Relaxed structures: I4/mcm W5Si3(110) on C2/m SrBi2O4(100)

3 cells of W5Si3(110) on 4 of SrBi2O4(100), with [1-11] along [011]; the film is strained by +4.0% and +0.4% in the plane and −1.5% along its normal. The learned potential PET-MAD placed the film on the substrate, for up to three pairs of terminations. DFT then relaxed up to 6 Å on each side of the interface, with the rest of the substrate held and the rest of the film rigid, and the same atoms of each slab alone.

The interface (32 Bi, 64 O, 36 Si, 16 Sr and 60 W atoms), relaxed in r2SCAN+rVV10:
208
Lattice="4.3374 6.0357 0 -13.0122 6.0357 0 0 0 44.8" pbc="T T F"
Bi -6.505 3.102 6.83
Bi -2.168 3.102 6.83
Bi 2.169 3.102 6.83
Bi -6.505 9.137 6.83
O -4.334 3.734 7.128
O 0.003 3.734 7.128
O -8.671 9.77 7.128
O -4.334 9.77 7.128
O -10.841 5.21 7.175
O -6.504 5.21 7.175
O -2.167 5.21 7.175
O 2.171 5.21 7.175
Bi -8.675 5.894 7.256
Bi -4.338 5.894 7.256
Bi 0 5.894 7.256
Bi -8.675 11.93 7.256
O -2.166 2.382 8.725
O -10.841 8.418 8.725
O -6.504 8.418 8.725
O -2.166 8.418 8.725
O -8.674 5.843 9.269
O -4.337 5.843 9.269
O 0.001 5.843 9.269
O -8.674 11.879 9.269
Sr -4.336 3.428 9.889
Sr 0.001 3.428 9.889
Sr -8.674 9.464 9.889
Sr -4.336 9.464 9.889
Sr -10.842 6.593 10.411
Sr -6.505 6.593 10.411
Sr -2.167 6.593 10.411
Sr 2.17 6.593 10.411
O -6.506 4.189 11.039
O -2.169 4.189 11.039
O 2.169 4.189 11.039
O -6.506 10.224 11.039
O 0 1.597 11.578
O -8.675 7.633 11.578
O -4.337 7.633 11.578
O 0 7.633 11.578
Bi -6.506 4.112 13.053
Bi -2.169 4.112 13.053
Bi 2.169 4.112 13.053
Bi -6.506 10.148 13.053
O -8.675 4.797 13.2
O -4.337 4.797 13.2
O 0 4.797 13.2
O -10.843 6.28 13.206
O -6.506 6.28 13.206
O -2.169 6.28 13.206
O 2.169 6.28 13.206
O -8.675 10.832 13.2
Bi 0 0.891 13.493
Bi -8.675 6.927 13.493
Bi -4.337 6.927 13.493
Bi 0 6.927 13.493
Bi -4.337 3.786 16.381
Bi 0 3.786 16.381
Bi -8.675 9.822 16.381
Bi -4.337 9.822 16.381
O -6.506 4.433 16.668
O -2.169 4.433 16.668
O 2.169 4.433 16.668
O -8.675 5.916 16.674
O -4.337 5.916 16.674
O 0 5.916 16.674
O -6.506 10.468 16.668
O -8.675 11.951 16.674
Bi -10.843 6.6 16.82
Bi -6.506 6.6 16.82
Bi -2.169 6.6 16.82
Bi 2.169 6.6 16.82
O -4.337 3.08 18.295
O 0 3.08 18.295
O -8.675 9.115 18.295
O -4.337 9.115 18.295
O -10.795 6.444 18.823
O -2.226 6.431 18.822
O 2.189 6.726 18.84
O -6.557 6.571 18.866
Sr 2.201 4.288 19.342
Sr -6.576 10.025 19.424
Sr -6.602 4.124 19.545
Sr -2.114 4.006 19.583
Sr 0.16 1.185 19.9
Sr -4.265 7.218 19.878
Sr -0.141 7.268 19.882
Sr -8.86 7.176 20.101
O 0.042 4.997 20.431
O -8.51 10.992 20.524
O -8.829 4.595 20.739
O -4.548 4.985 20.701
O -10.49 8.841 21.179
O -2.376 8.156 21.268
O -0.81 2.612 21.54
O -7.248 8.647 21.56
O -3.507 2.462 21.776
O 2.319 5.784 22.115
Bi -9.085 10.024 22.236
Bi 0.165 4.437 22.371
O -2.082 5.276 22.441
Bi -4.11 4.385 22.605
Bi -9.021 4.406 22.789
O -8.779 6.476 22.753
Bi -6.77 7.113 22.942
Bi -1.986 1.611 22.967
Bi -2.096 7.359 23.189
O -6.827 4.537 23.787
O -4.168 6.627 23.824
O 0.094 6.553 23.852
O -6.839 10.76 23.85
Bi -11.569 7.963 24.275
W -6.564 4.723 25.616
W 0.469 6.693 25.649
W -7.251 10.457 25.584
Si -4.039 3.543 25.707
Si 3.093 5.501 25.707
W -4.439 6.346 25.694
Si -7.055 7.689 25.665
W -1.655 2.16 25.82
W -9.441 8.888 25.895
W 1.07 4.174 26.669
W -2.082 4.962 26.695
W -8.923 6.183 26.728
W -12.234 6.826 26.741
W -1.763 8.238 26.695
W -4.979 8.925 26.74
Si -0.698 2.893 27.997
Si -7.47 4.219 27.97
Si -0.238 6.184 28.024
W -6.253 6.567 28.019
Si -3.561 6.886 27.998
Si -10.439 8.157 28.015
Si -6.518 10.941 27.995
W -3.382 2.513 28.052
W -4.805 4.55 28.064
W 2.424 6.55 28.062
W -7.684 8.58 28.094
W -9.208 10.528 28.081
W 1.098 4.149 29.341
W -2.083 4.93 29.32
W -8.999 6.155 29.321
W -1.786 8.181 29.335
W -4.937 8.95 29.335
W -12.218 6.916 29.401
Si -4.096 3.528 30.306
Si 3.126 5.532 30.315
Si -6.97 7.538 30.307
W -9.608 8.731 30.347
W -1.481 2.347 30.354
W -6.714 4.71 30.357
W -4.386 6.385 30.354
W 0.499 6.736 30.374
W -7.23 10.392 30.372
Si 0.965 2.525 31.366
Si -9.155 4.537 31.366
Si -0.481 4.538 31.367
Si -10.601 6.55 31.367
Si -1.926 6.549 31.366
Si -3.372 8.562 31.367
W -0.029 0.323 32.352
W -5.27 2.715 32.353
W -2.921 4.347 32.352
W 1.959 4.727 32.353
W -8.162 6.739 32.353
W -5.813 8.371 32.352
Si -2.649 1.521 32.452
Si -5.54 5.545 32.452
Si -8.432 9.569 32.452
W -0.617 2.929 33.38
W -7.571 4.131 33.379
W -0.342 6.143 33.379
W -3.509 6.953 33.38
W -10.462 8.155 33.379
W -6.4 10.977 33.38
W -3.372 2.531 34.659
Si 1.185 4.172 34.722
W -4.817 4.533 34.66
Si -2.14 4.897 34.721
Si -8.935 6.184 34.722
W 2.412 6.545 34.66
W -6.264 6.555 34.659
Si -12.26 6.909 34.721
Si -1.706 8.195 34.722
W -7.709 8.557 34.66
Si -5.031 8.921 34.721
W -9.155 10.578 34.659
W -0.685 2.889 36.09
W -7.499 4.171 36.09
W -0.27 6.183 36.09
W -3.577 6.913 36.09
W -10.39 8.195 36.09
W -6.469 10.937 36.09
W -0.053 0.3 37.019
Si -2.647 1.522 37.023
W -5.234 2.737 37.017
W -2.944 4.324 37.019
W 1.995 4.748 37.017
Si -5.539 5.546 37.023
W -8.126 6.76 37.017
W -5.836 8.348 37.019
Si -8.431 9.57 37.023
Si 0.967 2.525 38.074
Si -9.153 4.537 38.074
Si -0.476 4.539 38.089
Si -1.924 6.548 38.074
Si -10.597 6.551 38.089
Si -3.368 8.563 38.089

The strained slab of I4/mcm W5Si3(110) alone (36 Si and 60 W atoms), relaxed in r2SCAN+rVV10:
96
Lattice="4.3374 6.0357 0 -13.0122 6.0357 0 0 0 25.6" pbc="T T F"
Si -4.237 3.615 6.516
Si 2.992 5.626 6.516
Si -7.129 7.638 6.516
W -1.758 2.337 6.794
W -6.718 4.891 6.794
W -4.649 6.36 6.795
W 0.511 6.904 6.794
W -9.609 8.915 6.794
W -7.541 10.384 6.794
W 0.663 0.94 7.639
W 0.984 4.276 7.639
W -2.228 4.964 7.639
W -9.137 6.288 7.639
W -1.907 8.3 7.639
W -5.12 8.988 7.639
W -3.538 2.595 8.982
Si -0.82 2.982 8.95
Si -7.653 4.247 8.951
W -4.937 4.634 8.982
Si -0.424 6.258 8.951
W -6.429 6.619 8.982
W 2.292 6.646 8.982
Si -3.712 7.006 8.95
Si -10.545 8.271 8.951
W -7.829 8.658 8.982
W -9.321 10.643 8.982
Si -6.603 11.029 8.95
W 0.685 0.987 10.265
W 0.961 4.23 10.265
W -2.206 5.011 10.265
W -9.16 6.242 10.265
W -1.931 8.254 10.265
W -5.098 9.034 10.265
Si -4.238 3.615 11.239
Si 2.991 5.627 11.239
Si -7.129 7.638 11.239
W -1.617 2.426 11.293
W -6.858 4.803 11.294
W -4.508 6.45 11.293
W 0.371 6.815 11.294
W -9.749 8.827 11.294
W -7.4 10.474 11.293
Si 0.823 2.608 12.302
Si -9.298 4.62 12.302
Si -0.623 4.621 12.303
Si -10.743 6.633 12.303
Si -2.069 6.632 12.302
Si -3.514 8.644 12.303
W -0.172 0.406 13.288
W -5.412 2.798 13.29
W -3.063 4.43 13.288
W 1.817 4.81 13.29
W -8.304 6.822 13.29
W -5.955 8.454 13.288
Si -2.791 1.604 13.388
Si -5.683 5.628 13.388
Si -8.574 9.652 13.388
W -0.759 3.012 14.316
W -7.713 4.214 14.315
W -0.484 6.226 14.315
W -3.651 7.035 14.316
W -10.604 8.238 14.315
W -6.543 11.059 14.316
W -3.514 2.614 15.595
W -4.959 4.616 15.596
W -6.406 6.637 15.595
W 2.27 6.628 15.596
W -7.851 8.64 15.596
W -9.298 10.661 15.595
Si 0.609 0.956 15.657
Si 1.043 4.254 15.658
Si -2.282 4.979 15.657
Si -9.077 6.266 15.658
Si -1.848 8.278 15.658
Si -5.174 9.003 15.657
W -0.828 2.972 17.026
W -7.641 4.254 17.026
W -0.412 6.266 17.026
W -3.719 6.995 17.026
W -10.532 8.278 17.026
W -6.611 11.019 17.026
W -0.195 0.383 17.955
Si -2.79 1.605 17.959
W -5.376 2.819 17.953
W -3.087 4.407 17.955
W 1.853 4.831 17.953
Si -5.681 5.629 17.959
W -8.268 6.843 17.953
W -5.978 8.431 17.955
Si -8.573 9.652 17.959
Si 0.825 2.607 19.01
Si -9.296 4.619 19.01
Si -0.619 4.622 19.025
Si -10.739 6.634 19.025
Si -2.067 6.631 19.01
Si -3.51 8.645 19.025

The interface (32 Bi, 64 O, 36 Si, 16 Sr and 60 W atoms), relaxed in r2SCAN+rVV10:
208
Lattice="4.3374 6.0357 0 -13.0122 6.0357 0 0 0 44.8" pbc="T T F"
Bi -6.505 3.102 6.642
Bi -2.168 3.102 6.642
Bi 2.169 3.102 6.642
Bi -6.505 9.137 6.642
O -4.334 3.734 6.94
O 0.003 3.734 6.94
O -8.671 9.77 6.94
O -4.334 9.77 6.94
O -10.841 5.21 6.986
O -6.504 5.21 6.986
O -2.167 5.21 6.986
O 2.171 5.21 6.986
Bi -8.675 5.894 7.067
Bi -4.338 5.894 7.067
Bi 0 5.894 7.067
Bi -8.675 11.93 7.067
O -2.166 2.382 8.536
O -10.841 8.418 8.536
O -6.504 8.418 8.536
O -2.166 8.418 8.536
O -8.674 5.843 9.081
O -4.337 5.843 9.081
O 0.001 5.843 9.081
O -8.674 11.879 9.081
Sr -4.336 3.428 9.7
Sr 0.001 3.428 9.7
Sr -8.674 9.464 9.7
Sr -4.336 9.464 9.7
Sr -10.842 6.593 10.222
Sr -6.505 6.593 10.222
Sr -2.167 6.593 10.222
Sr 2.17 6.593 10.222
O -6.506 4.189 10.85
O -2.169 4.189 10.85
O 2.169 4.189 10.85
O -6.506 10.224 10.85
O 0 1.597 11.39
O -8.675 7.633 11.39
O -4.337 7.633 11.39
O 0 7.633 11.39
Bi -6.506 4.112 12.865
Bi -2.169 4.112 12.865
Bi 2.169 4.112 12.865
Bi -6.506 10.148 12.865
O -8.675 4.797 13.011
O -4.337 4.797 13.011
O 0 4.797 13.011
O -10.843 6.28 13.018
O -6.506 6.28 13.018
O -2.169 6.28 13.018
O 2.169 6.28 13.018
O -8.675 10.832 13.011
Bi 0 0.891 13.304
Bi -8.675 6.927 13.304
Bi -4.337 6.927 13.304
Bi 0 6.927 13.304
Bi -4.337 3.786 16.193
Bi 0 3.786 16.193
Bi -8.675 9.822 16.193
Bi -4.337 9.822 16.193
O -6.506 4.433 16.479
O -2.169 4.433 16.479
O 2.169 4.433 16.479
O -8.675 5.916 16.485
O -4.337 5.916 16.485
O 0 5.916 16.485
O -6.506 10.468 16.479
O -8.675 11.951 16.485
Bi -10.843 6.6 16.632
Bi -6.506 6.6 16.632
Bi -2.169 6.6 16.632
Bi 2.169 6.6 16.632
O -4.337 3.08 18.107
O 0 3.08 18.107
O -8.675 9.115 18.107
O -4.337 9.115 18.107
O -6.476 6.543 18.64
O -2.154 6.505 18.641
O 2.165 6.545 18.654
O -10.865 6.648 18.665
Sr -2.17 4.06 19.223
Sr -6.49 4.134 19.265
Sr 2.163 4.138 19.287
Sr -6.55 10.222 19.259
Sr -8.56 7.265 19.711
Sr -0.046 1.282 19.849
Sr -0.051 7.244 19.822
Sr -4.315 7.271 19.78
O -8.739 4.893 20.175
O -4.199 4.808 20.335
O -0.055 4.8 20.382
O -8.737 10.963 20.475
O -2.2 8.393 21.004
O -6.424 8.509 21.015
O -2.147 2.272 21.137
O 1.737 2.653 21.425
O -6.558 5.428 21.891
Bi -8.7 4.782 22.18
O -10.944 5.622 22.21
Bi -4.568 4.652 22.317
O -8.675 7.012 22.262
Bi 0.225 4.521 22.362
O 2.186 5.5 22.368
O -4.294 6.819 22.35
O -0.192 6.785 22.419
Bi -8.622 10.799 22.499
Bi -6.441 7.473 22.795
Bi -2.269 7.595 22.921
Bi -2.528 1.474 22.991
Bi -10.621 7.544 23.042
O -0.031 0.959 23.339
O -2.378 5.237 23.397
Si 0.008 1.206 25.023
Si -2.81 5.256 25.01
Si -5.727 9.384 25.112
Si 2.218 4.366 25.888
Si -7.873 6.344 25.867
Si -0.668 8.356 25.924
W -7.608 3.551 26.016
W -5.302 5.048 26.031
W 1.925 7.129 26.039
W -10.475 7.643 26.006
W -0.34 5.59 26.098
W -8.149 9.151 26.054
W 0.138 3.001 26.849
W -2.911 3.653 26.9
W -9.988 5.098 26.895
W -2.746 7.014 26.861
W -5.781 7.609 26.915
W -8.693 11.67 26.906
W -7.226 5.3 28.246
W -8.549 7.385 28.238
W -10.103 9.341 28.246
Si -1.613 1.689 28.275
W -5.67 3.338 28.269
Si -1.154 4.92 28.291
W 1.556 5.353 28.265
Si -4.479 5.677 28.27
Si -11.296 7.005 28.266
W 0.003 7.307 28.266
Si -4.015 8.958 28.271
Si -7.381 9.74 28.286
W 0.194 2.931 29.554
W -2.981 3.689 29.583
W -9.914 4.96 29.556
W -2.69 6.953 29.566
W -5.843 7.723 29.566
W -8.751 11.749 29.584
Si 2.232 4.312 30.517
Si -7.888 6.345 30.511
Si -0.665 8.343 30.524
W -2.377 1.117 30.609
W -5.268 5.141 30.609
W -0.385 5.523 30.607
W -10.505 7.535 30.607
W -8.16 9.164 30.609
W -3.277 9.547 30.607
Si 0.064 1.307 31.591
Si -1.382 3.319 31.592
Si -2.828 5.33 31.591
Si -4.273 7.343 31.592
Si -5.719 9.354 31.591
Si -7.165 11.367 31.592
W -3.822 3.128 32.577
W 1.058 3.508 32.578
W 3.407 5.14 32.577
W -9.063 5.52 32.578
W -6.714 7.152 32.577
W -1.834 7.532 32.578
Si -6.442 4.326 32.676
Si 0.787 6.338 32.676
Si -9.333 8.35 32.676
W -1.518 1.708 33.608
W -1.242 4.927 33.606
W -4.409 5.732 33.608
W -11.363 6.939 33.606
W -4.134 8.951 33.606
W -7.301 9.756 33.608
Si 0.272 2.958 34.927
W -5.744 3.304 34.892
Si -3.029 3.676 34.926
Si -9.849 4.97 34.927
W -7.139 5.345 34.894
W 1.485 5.316 34.892
Si -2.62 6.982 34.927
W -8.635 7.328 34.892
W 0.09 7.357 34.894
Si -5.921 7.7 34.926
W -10.031 9.369 34.894
Si -8.812 11.724 34.926
W -1.502 1.589 36.309
W -1.257 5.044 36.31
W -4.393 5.613 36.309
W -11.378 7.056 36.31
W -4.149 9.067 36.31
W -7.285 9.637 36.309
W -3.816 3.083 37.177
W 1.062 3.555 37.178
W 3.413 5.094 37.177
W -9.058 5.567 37.178
W -6.708 7.106 37.177
W -1.83 7.579 37.178
Si -6.44 4.323 37.287
Si 0.789 6.335 37.287
Si -9.331 8.347 37.287
Si -1.379 3.316 38.159
Si -4.271 7.34 38.159
Si -7.163 11.363 38.159

The strained slab of I4/mcm W5Si3(110) alone (36 Si and 60 W atoms), relaxed in r2SCAN+rVV10:
96
Lattice="4.3374 6.0357 0 -13.0122 6.0357 0 0 0 26.88" pbc="T T F"
Si 0.08 1.332 6.911
Si -2.811 5.356 6.911
Si -5.703 9.38 6.91
Si -4.981 2.338 7.694
Si 2.248 4.35 7.694
Si -7.872 6.362 7.694
W -7.603 3.595 7.891
W -5.248 5.106 7.89
W -0.373 5.606 7.891
W 1.981 7.118 7.89
W -10.494 7.618 7.891
W -8.14 9.13 7.89
W 0.135 3.069 8.743
W -2.866 3.619 8.744
W -9.987 5.08 8.743
W -2.758 7.093 8.743
W -5.757 7.643 8.744
W -8.648 11.667 8.743
Si -1.591 1.694 10.127
W -5.644 3.372 10.092
Si -1.141 4.994 10.126
W -7.208 5.328 10.092
W 1.585 5.384 10.092
Si -4.482 5.717 10.127
Si -11.262 7.007 10.126
W 0.021 7.34 10.092
W -8.536 7.396 10.092
Si -4.033 9.018 10.126
W -10.099 9.352 10.092
Si -7.374 9.741 10.127
W 0.215 2.961 11.418
W -2.946 3.727 11.417
W -9.906 4.973 11.418
W -2.677 6.985 11.417
W -5.838 7.751 11.417
W -8.729 11.775 11.417
Si -4.981 2.338 12.359
Si 2.248 4.35 12.359
Si -7.872 6.362 12.359
W -2.361 1.142 12.455
W -7.598 3.536 12.454
W -5.253 5.165 12.455
W -0.369 5.548 12.454
W -10.49 7.56 12.454
W -8.144 9.189 12.455
Si 0.079 1.331 13.437
Si -1.366 3.344 13.438
Si -11.487 5.356 13.438
Si -2.812 5.355 13.437
Si -4.258 7.368 13.438
Si -5.704 9.379 13.437
W -3.807 3.153 14.423
W 1.073 3.533 14.425
W 3.422 5.165 14.423
W -9.047 5.545 14.425
W -6.698 7.177 14.423
W -1.818 7.557 14.425
Si -6.426 4.351 14.523
Si 0.803 6.363 14.523
Si -9.318 8.375 14.523
W -1.502 1.733 15.455
W -1.227 4.952 15.452
W -4.394 5.757 15.455
W -11.347 6.964 15.452
W -4.118 8.976 15.452
W -7.285 9.781 15.455
W -5.728 3.329 16.739
W 1.501 5.34 16.739
W -7.124 5.37 16.74
W -8.62 7.352 16.739
W 0.105 7.382 16.74
W -10.015 9.394 16.74
Si 0.288 2.983 16.774
Si -3.014 3.701 16.772
Si -9.833 4.995 16.774
Si -2.604 7.007 16.774
Si -5.905 7.725 16.772
Si -8.797 11.749 16.772
W -1.486 1.614 18.155
W -1.242 5.069 18.156
W -4.378 5.638 18.155
W -11.362 7.08 18.156
W -4.133 9.092 18.156
W -7.269 9.662 18.155
W -3.801 3.107 19.023
W 1.078 3.58 19.024
W 3.428 5.119 19.023
W -9.043 5.592 19.024
W -6.692 7.131 19.023
W -1.814 7.604 19.024
Si -6.424 4.348 19.134
Si 0.805 6.36 19.134
Si -9.316 8.372 19.134
Si -1.364 3.341 20.005
Si -11.484 5.353 20.005
Si -4.255 7.364 20.005

The interface (32 Bi, 64 O, 36 Si, 16 Sr and 60 W atoms), relaxed in r2SCAN+rVV10:
208
Lattice="4.3374 6.0357 0 -13.0122 6.0357 0 0 0 44.8" pbc="T T F"
Bi -6.505 3.102 6.713
Bi -2.168 3.102 6.713
Bi 2.169 3.102 6.713
Bi -6.505 9.137 6.713
O -4.334 3.734 7.011
O 0.003 3.734 7.011
O -8.671 9.77 7.011
O -4.334 9.77 7.011
O -10.841 5.21 7.057
O -6.504 5.21 7.057
O -2.167 5.21 7.057
O 2.171 5.21 7.057
Bi -8.675 5.894 7.138
Bi -4.338 5.894 7.138
Bi 0 5.894 7.138
Bi -8.675 11.93 7.138
O -2.166 2.382 8.607
O -10.841 8.418 8.607
O -6.504 8.418 8.607
O -2.166 8.418 8.607
O -8.674 5.843 9.152
O -4.337 5.843 9.152
O 0.001 5.843 9.152
O -8.674 11.879 9.152
Sr -4.336 3.428 9.771
Sr 0.001 3.428 9.771
Sr -8.674 9.464 9.771
Sr -4.336 9.464 9.771
Sr -10.842 6.593 10.293
Sr -6.505 6.593 10.293
Sr -2.167 6.593 10.293
Sr 2.17 6.593 10.293
O -6.506 4.189 10.921
O -2.169 4.189 10.921
O 2.169 4.189 10.921
O -6.506 10.224 10.921
O 0 1.597 11.461
O -8.675 7.633 11.461
O -4.337 7.633 11.461
O 0 7.633 11.461
Bi -6.506 4.112 12.936
Bi -2.169 4.112 12.936
Bi 2.169 4.112 12.936
Bi -6.506 10.148 12.936
O -8.675 4.797 13.082
O -4.337 4.797 13.082
O 0 4.797 13.082
O -10.843 6.28 13.088
O -6.506 6.28 13.088
O -2.169 6.28 13.088
O 2.169 6.28 13.088
O -8.675 10.832 13.082
Bi 0 0.891 13.375
Bi -8.675 6.927 13.375
Bi -4.337 6.927 13.375
Bi 0 6.927 13.375
Bi -4.337 3.786 16.264
Bi 0 3.786 16.264
Bi -8.675 9.822 16.264
Bi -4.337 9.822 16.264
O -6.506 4.433 16.55
O -2.169 4.433 16.55
O 2.169 4.433 16.55
O -8.675 5.916 16.556
O -4.337 5.916 16.556
O 0 5.916 16.556
O -6.506 10.468 16.55
O -8.675 11.951 16.556
Bi -10.843 6.6 16.703
Bi -6.506 6.6 16.703
Bi -2.169 6.6 16.703
Bi 2.169 6.6 16.703
O -4.337 3.08 18.178
O 0 3.08 18.178
O -8.675 9.115 18.178
O -4.337 9.115 18.178
O 2.135 6.486 18.707
O -10.833 6.63 18.74
O -6.496 6.56 18.72
O -2.176 6.575 18.719
Sr -6.462 4.103 19.287
Sr 2.163 4.083 19.311
Sr -2.183 4.156 19.349
Sr -6.501 10.202 19.326
Sr -0.119 1.209 19.811
Sr -8.614 7.251 19.92
Sr -4.328 7.33 19.876
Sr 0.011 7.261 19.891
O -8.667 10.92 20.307
O -8.593 4.769 20.405
O -4.369 4.918 20.42
O 0.008 4.782 20.451
O -2.206 2.337 20.995
O -2.16 8.438 21.135
O -6.716 8.525 21.161
O -10.212 8.789 21.55
O 0.097 0.998 22.348
O 2.205 5.507 22.264
O -10.247 5.838 22.335
Bi -8.884 10.557 22.269
Bi -8.555 4.589 22.408
Bi -4.334 4.856 22.429
O -2.206 5.427 22.429
O -6.825 5.825 22.447
Bi 0.029 4.802 22.468
O 0.009 6.94 22.502
O -4.365 6.995 22.522
Bi -2.031 1.529 22.861
Bi -2.107 7.527 22.974
Bi -6.373 7.8 23.067
Bi -10.951 7.601 23.174
O -8.618 7.805 24.052
Si -8.594 7.857 25.688
Si 0.089 7.877 25.74
Si -5.673 3.834 25.775
Si -7.054 5.839 25.79
Si 1.508 5.855 25.782
Si -10.101 9.902 25.751
Si -0.645 2.851 26.647
Si -3.512 6.853 26.646
Si -6.418 10.887 26.631
W -0.972 5.639 26.746
W -3.847 9.641 26.746
W -3.169 4.071 26.754
W 4.016 6.093 26.753
W -11.164 7.659 26.761
W -6.01 8.072 26.755
W -8.807 6.183 27.634
W -8.363 9.553 27.622
W -2.625 1.518 27.704
W 1.338 4.2 27.731
W -5.478 5.486 27.739
W -1.539 8.188 27.703
W 0.059 1.819 29.047
Si -4.014 3.466 29.045
Si -7.389 4.225 29.036
Si 3.235 5.464 29.037
W -11.446 5.866 29.046
Si -0.144 6.226 29.043
Si -6.93 7.51 29.024
W -4.22 7.877 29.047
Si -10.236 8.23 29.025
W -5.721 9.871 29.048
W -1.314 3.863 29.058
W -2.841 5.836 29.058
W -8.703 6.267 30.344
W -8.462 9.469 30.345
W -2.675 1.441 30.367
W 1.428 4.232 30.374
W -5.583 5.465 30.376
W -1.486 8.258 30.37
Si -0.633 2.837 31.298
Si -3.525 6.861 31.298
Si -6.416 10.885 31.298
W -3.25 4.035 31.394
W -0.904 5.665 31.396
W 3.979 6.047 31.394
W -11.025 7.676 31.396
W -6.142 8.059 31.394
W -3.796 9.688 31.396
Si -5.693 3.842 32.377
Si -7.138 5.855 32.379
Si 1.536 5.854 32.377
Si -8.584 7.866 32.377
Si 0.091 7.867 32.379
Si -10.03 9.879 32.379
W -1.807 2.02 33.365
W 0.543 3.654 33.363
Si -2.078 4.851 33.435
W -9.578 5.665 33.363
W -4.698 6.044 33.365
Si -12.199 6.863 33.435
W -2.349 7.677 33.363
Si -4.97 8.875 33.435
W -7.59 10.068 33.365
W -4.083 3.446 34.399
W -7.297 4.238 34.403
W 3.146 5.458 34.399
W -0.068 6.25 34.403
W -6.974 7.47 34.399
W -10.188 8.261 34.403
Si -2.608 1.426 35.711
W 0.1 1.833 35.681
W -1.365 3.841 35.679
Si 1.35 4.245 35.709
Si -5.499 5.449 35.711
W -11.486 5.853 35.679
W -2.791 5.856 35.681
Si -8.77 6.257 35.709
W -4.257 7.865 35.679
Si -1.542 8.269 35.709
Si -8.391 9.473 35.711
W -5.683 9.88 35.681
W -3.985 3.501 37.043
W -7.393 4.181 37.043
W 3.244 5.513 37.043
W -0.164 6.193 37.043
W -6.876 7.525 37.043
W -10.285 8.205 37.043
W -1.659 2.108 37.867
W 0.398 3.559 37.864
W -9.723 5.571 37.864
W -4.551 6.132 37.867
W -2.494 7.583 37.864
W -7.442 10.155 37.867
Si -2.076 4.849 38.107
Si -12.197 6.861 38.107
Si -4.968 8.873 38.107

The strained slab of I4/mcm W5Si3(110) alone (36 Si and 60 W atoms), relaxed in r2SCAN+rVV10:
96
Lattice="4.3374 6.0357 0 -13.0122 6.0357 0 0 0 25.6" pbc="T T F"
Si -7.145 5.856 6.623
Si 0.084 7.868 6.623
Si -10.037 9.88 6.623
Si -5.699 3.844 6.683
Si 1.529 5.856 6.683
Si -8.591 7.868 6.683
Si -0.639 2.838 7.563
Si -3.531 6.862 7.563
Si -6.423 10.886 7.563
W -3.193 4.057 7.675
W -0.976 5.644 7.674
W 4.036 6.069 7.675
W -11.097 7.656 7.674
W -6.085 8.081 7.675
W -3.868 9.668 7.674
W -2.625 1.513 8.609
W 1.347 4.163 8.609
W -5.517 5.537 8.609
W -8.774 6.175 8.609
W -1.545 8.187 8.609
W -8.409 9.56 8.609
W 0.039 1.81 9.971
Si -4.022 3.474 9.954
W -1.318 3.866 9.971
Si -7.378 4.213 9.954
Si 3.207 5.486 9.954
W -2.852 5.833 9.971
W -11.439 5.878 9.971
Si -0.149 6.225 9.954
Si -6.913 7.498 9.954
W -4.21 7.889 9.971
Si -10.27 8.237 9.954
W -5.744 9.857 9.971
W -2.695 1.44 11.277
W 1.416 4.236 11.276
W -5.587 5.464 11.277
W -8.705 6.248 11.276
W -1.476 8.26 11.276
W -8.479 9.488 11.277
Si -0.641 2.838 12.216
Si -3.532 6.861 12.216
Si -6.424 10.885 12.216
W -3.258 4.035 12.312
W -0.912 5.665 12.313
W 3.971 6.047 12.312
W -11.032 7.677 12.313
W -6.149 8.059 12.312
W -3.803 9.689 12.313
Si -5.7 3.843 13.295
Si -7.146 5.856 13.296
Si 1.529 5.855 13.295
Si -8.592 7.867 13.295
Si 0.083 7.867 13.296
Si -10.038 9.879 13.296
W -1.814 2.021 14.282
W 0.535 3.654 14.28
W -9.585 5.666 14.28
W -4.706 6.045 14.282
W -2.356 7.678 14.28
W -7.597 10.068 14.282
Si -2.086 4.852 14.352
Si -12.206 6.864 14.352
Si -4.977 8.876 14.352
W -4.09 3.446 15.316
W -7.304 4.238 15.32
W 3.139 5.458 15.316
W -0.075 6.25 15.32
W -6.982 7.47 15.316
W -10.196 8.262 15.32
Si -2.615 1.426 16.628
W 0.093 1.833 16.598
W -1.373 3.842 16.596
Si 1.342 4.246 16.627
Si -5.507 5.45 16.628
W -11.493 5.854 16.596
W -2.799 5.857 16.598
Si -8.778 6.258 16.627
W -4.264 7.865 16.596
Si -1.549 8.27 16.627
Si -8.398 9.474 16.628
W -5.691 9.881 16.598
W -3.992 3.501 17.96
W -7.401 4.182 17.96
W 3.236 5.513 17.96
W -0.172 6.193 17.96
W -6.884 7.525 17.96
W -10.293 8.205 17.96
W -1.667 2.108 18.784
W 0.39 3.56 18.781
W -9.73 5.572 18.781
W -4.558 6.132 18.784
W -2.501 7.584 18.781
W -7.45 10.156 18.784
Si -2.084 4.849 19.025
Si -12.205 6.861 19.025
Si -4.976 8.873 19.025
